Relaxed surfaces of Si9N11 (P6/m)

Miller indices refer to the conventional cell with roughly a = 19.6 Å, c = 2.9 Å. A slab's termination, or an adsorbate's site, needn't be the most stable one. Unless it was free, the lattice is the bulk crystal's, which may come from another functional.

A (13-41) slab (220 N and 180 Si atoms), relaxed in r2SCAN:
400
Lattice="19.9029 0 0 -8.4654 19.8006 0 0 0 27.2235" pbc="T T F"
N -0.067 16.823 6.914
N 5.209 16.687 7.069
Si 5.87 9.06 7.277
Si 1.386 16.244 7.26
N 10.185 16.26 7.329
N 4.237 14.179 7.518
Si 4.163 17.868 7.48
N -1.661 19.332 7.472
N 1.413 14.564 7.631
Si -5.733 17.181 7.587
N 13.679 8.768 7.733
N 4.059 9.075 7.822
N 2.213 11.873 7.811
N 2.564 17.294 7.839
Si 4.86 2.164 7.905
Si -2.19 9.641 7.942
Si 11.505 15.521 7.873
N 4.239 19.455 7.855
Si -0.747 17.924 7.964
Si 2.853 13.523 8.103
Si 5.282 15.351 8.135
Si 6.895 1.091 8.23
N 14.085 13.392 8.199
Si 4.18 4.831 8.258
Si 15.001 8.022 8.256
N 11.304 13.876 8.317
Si 9.556 17.419 8.317
N 16.034 3.845 8.378
N -2.301 6.29 8.398
Si 3.055 10.471 8.416
N 8.088 18.029 8.353
Si -3.124 18.731 8.386
N 15.583 0.952 8.471
N 11.951 11.221 8.48
N 12.771 16.487 8.525
Si 0.607 11.225 8.646
N 6.841 14.765 8.558
N -2.241 17.303 8.648
N 14.839 6.347 8.656
Si 0.14 14.269 8.691
N -4.861 18.237 8.697
Si 12.891 9.775 8.785
Si 12.677 12.759 8.791
N -3.22 14.644 8.801
Si 3.979 7.789 8.931
N 6.562 8.996 8.877
N -3.657 9.072 8.876
N 1.529 9.826 8.935
Si 16.371 5.341 8.956
N -1.181 10.646 9.017
N 5.252 0.602 9.086
Si 15.94 2.398 9.075
N 4.904 3.5 9.112
N 4.786 6.306 9.088
N 0.35 7.302 9.095
Si -4.761 14.254 9.1
Si 12.887 2.827 9.18
Si 7.367 19.282 9.203
Si 9.985 13.525 9.299
N 0.373 18.396 9.294
Si -1.203 6.977 9.364
N 11.414 9.084 9.37
Si 10.498 10.484 9.419
N 0.261 12.773 9.378
Si 1.991 17.78 9.432
N 8.059 1.273 9.543
Si 13.478 5.888 9.544
N 9.691 7.058 9.542
Si 8.183 8.092 9.527
Si -2.33 15.831 9.525
Si 4.44 19.626 9.499
N 8.995 4.166 9.581
N 4.194 11.067 9.618
N -0.647 15.362 9.667
N 10.512 17.742 9.741
Si 7.633 15.317 9.827
N 4.665 16.03 9.819
Si 1.255 8.401 9.894
N 3.012 13.677 9.887
N 5.863 18.677 9.923
N 7.369 6.629 10
N 8.908 9.635 10.012
Si 5.477 9.897 10.042
N 9.924 12.039 10.035
Si 12.008 16.935 10.058
N 13.196 4.355 10.204
Si 8.868 5.678 10.201
N 2.867 7.857 10.191
N 13.912 10.205 10.201
N 9.191 14.69 10.221
N 12.953 1.467 10.292
Si 8.18 2.903 10.258
Si 11.054 7.754 10.316
N 1.892 16.243 10.271
N 3.012 18.886 10.295
Si 15.48 9.491 10.404
Si -5.259 18.215 10.446
Si -0.202 19.579 10.42
Si 5.916 3.344 10.521
N 12.661 7.045 10.465
Si 3.321 15.26 10.535
Si 5.798 6.276 10.551
N 12.796 12.827 10.566
N -5.307 14.947 10.622
N 8.456 19.691 10.611
Si -1.717 10.761 10.744
Si 3.44 12.232 10.699
Si 5.615 17.171 10.701
Si 5.354 0.426 10.794
N 16.097 2.495 10.833
N 16.476 5.372 10.774
N -1.745 7.552 10.93
N 11.745 15.411 10.913
N -6.933 18.054 10.92
Si 0.412 15.755 10.988
Si 9.621 18.536 11.028
N -1.795 19.079 11.028
Si 0.507 12.707 11.098
N 7.157 16.356 11.07
N 15.267 7.919 11.217
N -3.425 10.658 11.211
N -2.763 16.291 11.177
Si 4.035 8.503 11.276
N 6.503 10.593 11.274
Si 13.205 11.325 11.313
N 1.876 11.612 11.317
Si 13.113 14.346 11.272
N -4.633 19.602 11.301
N 5.713 4.803 11.445
Si -4.473 16.286 11.377
N 5.537 1.968 11.522
Si 16.685 6.895 11.526
N 0.771 8.936 11.488
Si 8.092 9.882 11.533
Si 15.952 4.002 11.637
N -1.016 12.101 11.642
Si 10.233 14.909 11.642
Si 16.226 1.006 11.685
Si -0.933 8.871 11.703
N 9.293 0.063 11.797
N 5.234 7.4 11.758
N 11.62 10.78 11.84
Si 10.257 11.857 11.761
N 0.704 14.26 11.814
Si 13.744 4.361 11.908
Si 13.688 7.447 11.86
Si -1.841 17.55 11.928
Si 2.446 19.226 11.889
Si 13.215 1.386 12.016
N 8.671 2.761 12.006
N 9.276 5.73 11.964
N 10.635 8.157 11.97
N 4.526 12.634 12.002
N -0.236 16.928 12.069
Si 8.333 17.061 12.152
N 10.758 19.163 12.224
N 14.675 0.461 12.322
Si 1.74 10.12 12.267
N 3.528 15.205 12.288
N 5.031 17.587 12.306
N 7.874 8.302 12.353
N 3.319 9.428 12.515
N 8.988 10.982 12.497
N 10.421 13.407 12.465
Si -7.612 18.405 12.487
Si 5.721 11.494 12.571
N 13.643 5.926 12.747
Si 9.327 7.311 12.685
N 14.251 11.634 12.676
N 11.889 0.558 12.779
N 13.247 2.966 12.807
Si 8.66 4.334 12.795
Si 11.542 9.324 12.831
Si -4.049 10.968 12.817
N 9.508 15.943 12.784
N 2.331 17.764 12.82
Si 8.696 1.273 12.9
N 13.153 8.7 12.929
Si 6.455 4.764 13.031
Si 6.314 7.757 13.045
N 13.291 14.29 12.989
Si 3.716 16.75 13.029
Si -4.962 19.674 13.01
N 17.25 1.361 13.058
Si 3.809 13.735 13.133
N -4.898 16.467 13.075
Si 6.033 18.721 13.144
Si 5.757 1.86 13.222
N 16.491 3.969 13.306
N 16.921 6.826 13.251
Si -1.4 12.232 13.342
N -1.302 9.023 13.401
N 12.121 16.893 13.395
Si 0.804 17.244 13.418
N -6.652 19.542 13.37
Si 18.423 0.189 13.527
N 7.12 0.79 13.526
Si 0.903 14.187 13.52
N 7.558 17.907 13.467
N -2.391 17.88 13.552
N 15.755 9.442 13.697
Si 4.452 10.043 13.697
N -3.102 12.153 13.671
Si -6.397 15.847 13.703
N 4.274 1.21 13.822
N 6.852 12.126 13.756
Si 13.605 12.789 13.805
N 2.288 13.141 13.828
N 6.384 6.263 13.917
N 1.158 10.491 13.854
Si -4.094 17.801 13.881
N 5.954 3.407 13.972
Si -2.785 8.372 14.002
Si 8.376 11.312 14.079
N -0.596 13.566 14.148
Si 10.601 16.298 14.09
Si 16.561 2.476 14.178
Si 16.42 5.469 14.192
N 5.625 8.872 14.166
Si -0.531 10.359 14.214
Si 10.693 13.283 14.194
N 1.118 15.743 14.234
N 9.722 1.533 14.295
Si 14.179 8.96 14.324
Si 11.332 0.908 14.392
Si 14.215 5.899 14.428
N 9.628 7.266 14.416
N 10.986 9.675 14.444
N 12.078 12.27 14.403
N 4.901 14.09 14.439
Si -1.444 19.065 14.406
Si 13.548 2.922 14.538
N 9.232 4.307 14.477
N 0.159 18.4 14.547
N 19.556 0.805 14.709
Si 2.119 11.629 14.736
Si 8.688 18.539 14.652
N 5.421 19.051 14.727
N 3.988 16.626 14.759
N 15.001 1.931 14.87
N 8.2 9.772 14.901
N 9.378 12.446 14.918
N 10.881 14.829 14.936
Si 1.232 0.113 14.956
N 3.652 10.871 14.999
Si 6.076 12.972 15.072
N 14.204 7.472 15.217
Si 9.66 8.846 15.208
N -5.257 13.105 15.155
N 9.884 17.399 15.222
N 12.24 2.075 15.253
N 13.598 4.502 15.26
Si 9.13 5.872 15.316
Si 11.963 10.807 15.334
Si -3.652 12.483 15.295
Si 9.186 2.786 15.364
N 13.582 10.17 15.426
N -6.197 15.773 15.409
N 2.79 19.253 15.384
Si 3.905 1.361 15.521
N 17.641 2.833 15.465
Si 6.649 9.227 15.539
Si 4.152 18.176 15.463
Si 6.923 6.231 15.587
Si 4.176 15.125 15.582
N -4.478 17.932 15.581
Si 14.783 0.351 15.691
N 2.201 1.297 15.735
Si 6.19 3.338 15.697
N -2.565 8.265 15.702
N 17.162 5.429 15.779
Si -1.02 13.747 15.847
Si 18.84 1.73 15.948
N -0.86 10.431 15.923
N -7.369 18.421 15.907
Si 1.205 18.708 15.91
N 7.907 19.44 15.949
N 7.608 2.314 16.006
N -2.731 13.742 16.046
Si 1.297 15.687 15.952
N -2.069 19.375 16.013
Si -6 17.326 16.125
N -3.698 10.954 16.196
Si 4.788 11.497 16.196
N 7.252 13.677 16.154
Si -5.905 14.279 16.235
N 4.717 2.68 16.293
N 1.439 11.979 16.303
N 2.664 14.622 16.311
N 6.399 4.861 16.45
N 6.778 7.738 16.391
Si -2.382 9.807 16.43
Si 8.795 12.862 16.522
Si 10.97 17.801 16.524
Si -3.777 19.272 16.48
N 5.953 10.343 16.612
N -0.186 15.086 16.601
Si 17.077 3.957 16.673
Si -2.944 6.889 16.703
Si 11.088 14.773 16.688
N 1.613 17.206 16.658
Si 7.395 0.742 16.82
N 10.213 3.187 16.758
Si 14.612 10.454 16.803
Si -0.234 11.818 16.778
Si 11.82 2.479 16.908
N 9.922 8.766 16.932
N 11.397 11.147 16.929
N 8.963 0.028 17.023
N 0.105 2.375 17.032
Si 14.007 4.555 17.022
N 9.679 5.878 17.019
Si 14.695 7.329 16.966
N 12.517 13.79 16.952
N 5.218 15.343 17.002
Si 17.398 0.336 17.181
N 13.967 0.598 17.211
N 15.506 3.603 17.223
Si 2.401 13.098 17.165
N 4.485 17.994 17.188
Si 1.717 1.832 17.329
N 8.547 11.356 17.3
N 11.398 16.356 17.336
N 9.744 14.004 17.404
Si 6.777 14.716 17.396
N 3.897 12.292 17.482
N 13.88 6.067 17.642
N -4.846 14.671 17.556
N 10.215 18.967 17.605
Si 14.692 2.141 17.697
N 13.183 3.174 17.682
Si 9.397 4.345 17.679
N 14.816 8.96 17.681
Si 9.969 10.407 17.724
Si -3.164 14.202 17.699
Si 12.419 12.253 17.792
N -5.754 17.261 17.845
Si 3.912 19.549 17.805
N 11.461 1.149 17.854
Si 4.175 3.256 17.859
N 14.037 11.637 17.93
Si 4.425 16.508 17.924
Si 9.988 7.406 18.044
Si 7.042 10.751 18.021
N 2.622 2.931 18.128
N 18.089 3.926 18.135
N -1.932 6.733 18.112
Si 6.935 7.834 18.149
N -2.28 9.631 18.137
Si -0.732 15.779 18.124
N -4.312 19.387 18.207
N 1.443 0.406 18.288
N 6.629 1.16 18.348
N 16.313 1.237 18.347
Si -1.007 2.444 18.293
Si 6.504 4.892 18.268
Si 9.984 0.458 18.439
N -2.274 15.389 18.423
Si 1.732 17.274 18.433
N -0.632 11.796 18.527
Si -5.633 15.765 18.533
N 8.036 3.886 18.568
N -3.252 12.731 18.575
Si -6.1 18.809 18.578
N 1.639 13.546 18.698
N 7.569 15.268 18.666
N 2.459 18.812 18.744
N 5.273 3.943 18.826
N 6.841 6.388 18.846
N 7.291 9.281 18.752
Si -2.369 11.302 18.838
Si 11.354 19.562 18.807
N 6.321 12.004 18.87
Si 4.853 12.614 18.906
N 3.106 16.157 18.907
Si 7.874 2.211 18.967
Si -1.208 5.402 18.966
Si 15.98 9.142 18.993
N 0.325 16.641 19.024
Si 9.127 14.682 19.089
Si 11.557 16.51 19.121
Si 5.162 0.592 19.281
Si -1.888 8.068 19.319
Si -4.747 12.11 19.259
N 18.816 1.158 19.401
N 10.17 10.578 19.369
N 11.845 12.739 19.385
Si 2.904 14.512 19.351
N -7.706 18.16 19.413
N 9.196 1.465 19.491
Si 0.24 12.852 19.636
N 12.997 15.469 19.593
Si 10.246 12.165 19.744
N 10.173 15.854 19.706
N -3.832 10.701 19.751
Si 17.005 1.173 19.946
N 4.224 13.773 19.894
Si 13.023 13.789 19.964
N 9.201 13.346 20.155
N -5.427 13.21 20.309

A (23-51) slab (220 N and 180 Si atoms), relaxed in r2SCAN:
400
Lattice="20.5299 0 0 -6.9721 20.3744 0 0 0 25.4199" pbc="T T F"
N 13.095 10.063 6.865
Si 11.349 14.214 6.907
Si 10.202 20.262 6.909
N 8.144 10.37 7.08
Si -3.586 19.3 7.081
Si 16.29 2.707 7.233
Si -0.776 11.591 7.322
Si 7.819 2.755 7.367
Si 12.055 11.183 7.35
Si 11.182 17.337 7.37
N -0.091 18.956 7.408
N 7.276 4.295 7.647
N 12.109 7.38 7.626
Si 4.898 8.211 7.603
Si 9.382 9.446 7.613
N 3.052 11.743 7.641
N 12.846 18.258 7.651
N 8.666 19.656 7.671
Si -0.864 20.329 7.67
N 10.346 5.229 7.833
N 6.342 7.468 7.777
N 12.107 12.828 7.777
N -3.32 15.526 7.839
N 11.734 15.641 7.828
Si 14.386 17.626 7.834
N 6.678 1.543 7.945
N 15.956 10.609 7.855
Si 1.945 12.852 7.886
Si 14.493 0.397 8.047
N -0.601 8.065 7.966
Si 13.044 8.875 8.032
N 15.189 13.464 8.042
N 3.256 20.06 7.962
Si 13.497 6.525 8.081
N 9.233 7.859 8.125
N 2.104 9.128 8.129
Si -3.177 9.891 8.118
N 10.691 10.431 8.066
N 7.348 17.183 8.126
N 18.344 0.342 8.23
N 9.38 2.461 8.177
N 14.479 7.87 8.25
Si 7.916 11.547 8.187
N -4.87 18.726 8.151
Si 4.649 19.298 8.18
N -2.514 20.229 8.154
N 14.934 2.009 8.288
N 18.21 5.769 8.282
Si 10.636 6.772 8.349
N 0.261 12.688 8.278
N 2.328 14.442 8.315
N 14.415 16.064 8.339
N -1.869 10.949 8.53
Si -4.742 14.905 8.518
N -0.485 16.151 8.467
Si 0.245 17.786 8.533
N 5.978 20.362 8.544
N 17.466 2.985 8.612
N 13.922 5.055 8.635
N 4.754 9.626 8.637
Si 3.139 10.339 8.578
N 5.339 14.979 8.587
N 4.602 17.687 8.611
Si 10.139 3.904 8.698
N 17.266 8.3 8.699
Si 0.618 8.848 8.674
N 6.399 11.938 8.704
Si 15.529 12.003 8.699
N 1.759 17.022 8.681
Si 8.498 18.184 8.717
Si -1.802 7.29 8.781
Si -2.148 16.088 8.768
N 10.17 17.673 8.82
Si 12.478 19.53 8.802
Si 7.539 7.64 8.863
Si 6.015 16.6 8.881
Si 9.727 0.899 8.975
Si 1.053 15.462 9.023
Si 18.157 4.44 9.144
Si 12.878 15.701 9.143
Si 7.223 4.672 9.216
Si 5.905 13.5 9.334
Si 3.772 14.638 9.298
Si 17.884 1.501 9.417
Si 15.713 8.075 9.423
N 8.975 12.012 9.43
Si 12.799 12.744 9.411
N 14.015 11.572 9.528
Si 3.129 17.436 9.55
Si 5.987 10.264 9.593
N -6.663 20.15 9.65
Si 6.911 1.637 9.716
Si 10.35 10.983 9.696
N 12.657 9.212 9.761
Si -5.235 19.201 9.814
N 8.249 0.535 9.852
Si 14.968 5.159 9.886
N 7.58 6.177 9.94
N 7.313 9.114 9.922
Si -2.506 20.227 9.92
Si 15.116 2.12 10.034
Si 0.267 12.834 10.04
N 4.353 13.191 10.031
N 11.107 6.876 10.071
Si -2.36 11.432 10.141
N -3.86 12.229 10.111
N 13.019 14.293 10.094
Si 11.272 18.129 10.052
Si 12.5 0.514 10.196
N 10.972 1.307 10.171
N -2.553 16.993 10.184
N -0.014 18.346 10.209
N 16.445 1.016 10.266
N 7.203 3.308 10.269
N 0.296 9.583 10.258
N 2.904 10.774 10.333
N -4.494 15.015 10.335
N 8.103 18.897 10.347
N 10.502 3.987 10.362
N 11.509 12.016 10.389
N 7.142 14.116 10.398
N 3.434 15.954 10.394
N 12.448 16.895 10.362
N 19.152 1.898 10.544
N 15.651 6.588 10.468
N -1.301 7.318 10.549
Si 13.858 10.203 10.525
N 0.772 14.482 10.478
N -4.106 20.294 10.503
N 5.505 1.112 10.574
N 15.349 9.324 10.582
N 9.997 9.51 10.562
N 15.382 3.746 10.691
Si 11.42 8.459 10.684
N 6.275 16.748 10.653
N -5.396 17.712 10.715
N 2.747 18.689 10.69
N 18.558 4.513 10.808
Si 1.279 10.889 10.828
N -1.257 12.584 10.782
Si 8.259 12.875 10.794
Si -1.628 18.333 10.79
Si 1.186 19.429 10.781
N 13.696 1.576 10.851
Si 20.243 0.647 11.034
Si 4.056 11.808 11.027
Si -4.08 16.547 10.959
N 5.401 19.4 11.037
Si 10.56 5.592 11.093
N -2.446 9.929 11.06
N 5.56 10.939 11.124
Si -1.013 8.899 11.154
Si -4.261 13.525 11.159
Si 6.738 18.29 11.234
Si 9.221 19.912 11.181
Si 10.554 2.523 11.328
Si 8.425 9.162 11.294
N 10.647 18.958 11.439
Si 8.421 6.126 11.503
Si 6.572 15.32 11.523
Si -1.849 6.085 11.584
Si 13.646 17.235 11.561
Si 18.689 3.071 11.736
Si 16.532 9.616 11.806
N 9.551 13.463 11.798
Si 13.486 14.263 11.769
Si 3.938 19.003 11.895
N 1.009 1.227 12.046
Si 7.633 3.274 11.973
Si 16.538 6.602 12.013
Si 6.91 11.54 12.024
Si 11.029 12.548 11.954
N 14.781 13.157 11.967
Si 2.502 0.35 12.136
N 9.012 2.185 12.069
Si 3.74 15.964 12.086
N 8.438 7.701 12.244
N 13.484 10.662 12.183
Si 1.116 14.39 12.185
Si 5.379 1.287 12.339
N 5.073 14.84 12.338
Si 11.987 19.65 12.305
Si 15.802 3.712 12.405
N 11.922 8.427 12.363
Si -1.56 13.049 12.41
N 0.862 19.881 12.413
Si 13.307 2.002 12.522
N 17.177 2.655 12.521
N 11.774 2.809 12.521
N 8.034 10.333 12.507
N -3.099 13.807 12.452
N 13.862 15.797 12.471
N -1.765 18.525 12.536
N 7.919 4.864 12.575
N 11.428 5.569 12.617
N 1.124 11.062 12.575
N 3.698 12.334 12.644
N 15.752 0.144 12.738
N 12.187 13.589 12.682
N 7.804 15.663 12.707
N -3.733 16.585 12.663
N 13.163 18.445 12.713
N 3.711 1.399 12.776
N 6.285 2.671 12.844
N 16.511 8.165 12.803
N -0.51 8.869 12.844
N 4.169 17.523 12.757
N -0.626 3.401 12.913
N 16.165 10.925 12.899
N 10.762 11.078 12.898
Si 14.632 11.732 12.898
N 2.202 15.583 12.884
N 7.105 18.31 12.949
Si 8.969 0.685 13.01
Si 12.137 10.021 13.015
N -0.426 14.227 13.006
N 3.536 20.301 12.967
N 16.017 5.306 13.057
Si 2.03 12.446 13.081
Si 8.979 14.458 13.115
N -4.636 19.268 13.082
N 14.455 3.072 13.237
N -1.029 6.032 13.176
Si -0.68 19.718 13.235
Si 4.907 13.384 13.284
Si -3.303 18.143 13.334
Si 0.499 2.193 13.396
Si 11.401 7.132 13.407
Si -0.224 10.459 13.447
N -1.604 11.548 13.351
N 6.4 12.507 13.374
N 13.158 0.576 13.453
Si 16.91 1.185 13.466
Si -3.501 15.105 13.525
N 18.388 0.27 13.622
Si 11.406 4.117 13.613
Si 9.25 10.662 13.684
Si 7.481 19.845 13.651
Si 9.258 7.648 13.836
Si -1.013 7.607 13.917
Si 7.32 16.872 13.859
Si -6.135 18.788 13.897
N 10.32 15.15 13.981
Si -1.016 4.572 14.126
Si -3.145 11.211 14.092
Si 11.746 14.196 14.239
Si 14.229 15.818 14.186
Si 11.67 0.208 14.261
N 1.849 2.795 14.296
Si 8.422 4.834 14.266
Si 17.378 8.142 14.327
Si 3.353 1.925 14.393
N 9.855 3.804 14.36
Si 7.696 13.087 14.386
N -4.965 14.707 14.383
Si 4.517 17.56 14.461
Si 19.68 0.858 14.626
N 8.666 1.149 14.638
Si 6.13 2.844 14.592
N 9.38 9.22 14.612
N 14.242 12.158 14.569
Si -0.749 14.679 14.639
Si 2.064 15.775 14.63
Si 16.518 5.274 14.736
N 12.556 9.988 14.729
N -2.31 15.419 14.73
N 5.833 16.396 14.705
N 12.589 4.409 14.838
N 1.904 12.621 14.846
N -5.838 17.359 14.767
Si 14.081 3.531 14.895
N 17.941 4.223 14.858
N 8.71 6.415 14.871
N 8.786 11.835 14.876
N 4.543 13.814 14.917
N -0.336 19.626 14.942
N 16.429 1.717 15.031
N 12.288 7.145 14.952
N -2.997 18.154 15.026
N -6.705 19.992 15.022
N 4.505 2.96 15.087
N -3.093 9.747 15.058
N 12.864 15.211 15.073
N 8.518 17.212 15.058
N 4.931 19.093 15.085
N 7.113 4.15 15.162
N 0.206 10.426 15.151
N -3.563 12.427 15.248
N 11.494 12.718 15.154
Si 15.438 13.219 15.224
N 0.451 15.761 15.211
N 2.99 17.115 15.236
N 11.269 1.505 15.308
Si 9.769 2.302 15.279
N 16.832 6.857 15.349
N 7.948 19.815 15.326
N 3.056 0.542 15.388
Si 7.142 0.899 15.38
Si 12.822 11.613 15.386
Si 9.694 15.979 15.368
N 0.096 4.619 15.498
N -0.172 7.557 15.48
Si 12.971 8.575 15.534
Si 2.943 13.881 15.5
N -0.84 13.199 15.568
Si 5.672 14.907 15.606
Si 17.589 2.75 15.724
N 15.281 4.521 15.659
Si 0.498 12.096 15.704
Si 1.422 3.47 15.827
N 7.099 13.957 15.77
N 13.923 2.162 15.892
Si -2.692 16.672 15.87
Si 15.14 0.99 16.009
N 18.964 1.721 15.99
Si 12.225 5.658 15.997
Si 10.054 12.232 16.003
Si 1.504 0.233 16.086
Si -3.336 19.469 16.122
Si 0.186 9.062 16.204
Si 9.782 9.293 16.276
Si 8.089 18.407 16.277
Si -2.318 12.834 16.445
Si -0.616 18.646 16.396
Si -5.578 17.508 16.539
Si -0.13 6.094 16.557
Si 9.211 6.444 16.639
Si 8.489 14.578 16.618
N 10.796 16.435 16.6
Si 12.409 1.731 16.721
N 1.009 1.796 16.716
Si 6.791 4.885 16.746
N 10.672 5.434 16.721
Si -2.73 9.829 16.722
Si 12.469 15.924 16.703
N -1.322 17.086 16.739
Si 2.585 18.02 16.652
Si 4.269 3.394 16.842
N 2.654 4.108 16.783
N 14.017 8.679 16.785
N 10.472 10.748 16.808
N -4.165 16.421 16.809
N -4.902 19.129 16.833
N 9.278 2.785 16.89
N 14.989 13.746 16.876
Si 0.191 16.322 16.887
Si 5.179 19.203 16.902
N 0.922 17.956 16.953
N 7.147 1.045 17.142
Si 17.303 6.962 17.071
N 9.728 7.964 17.138
N 13.005 11.724 17.132
N 6.551 18.044 17.081
N -1.891 19.666 17.105
Si -0.508 2.187 17.233
N 13.46 5.863 17.17
N -1.971 11.273 17.243
N 9.595 13.391 17.19
Si -4.213 14.81 17.24
Si 10.586 3.843 17.302
N 5.305 4.605 17.291
N -1.824 5.874 17.295
Si 14.442 7.209 17.339
N 2.951 13.878 17.266
N 5.307 15.382 17.269
N 13.619 16.924 17.294
N 12.749 0.269 17.378
N 17.248 3.303 17.354
Si 14.895 4.858 17.388
Si 13.446 13.336 17.373
Si 5.464 0.882 17.534
N 8.01 5.668 17.454
N 0.731 12.19 17.475
N -2.819 14.048 17.458
N 15.832 0.905 17.643
N 11.983 3.125 17.565
N 1.067 6.265 17.642
N 17.593 8.504 17.587
Si 6.58 16.482 17.586
N 9.233 18.467 17.592
N 3.757 18.582 17.581
N 12.301 14.451 17.748
N 4.357 1.991 17.779
Si 18.556 4.288 17.807
Si 2.511 5.523 17.817
N 15.83 6.354 17.794
N 0.133 9.439 17.773
Si 1.301 13.778 17.75
N 8.12 15.85 17.769
N 0.528 15.152 18.012
Si 9.785 16.77 18.05
Si 8.185 2.142 18.098
Si 15.884 2.55 18.069
Si -0.41 10.979 18.053
Si 11.649 11.027 18.187
N -0.736 3.363 18.34
Si 4.023 14.808 18.339
Si 10.765 13.846 18.51
Si 9.618 19.894 18.513
N 14.844 3.67 18.555
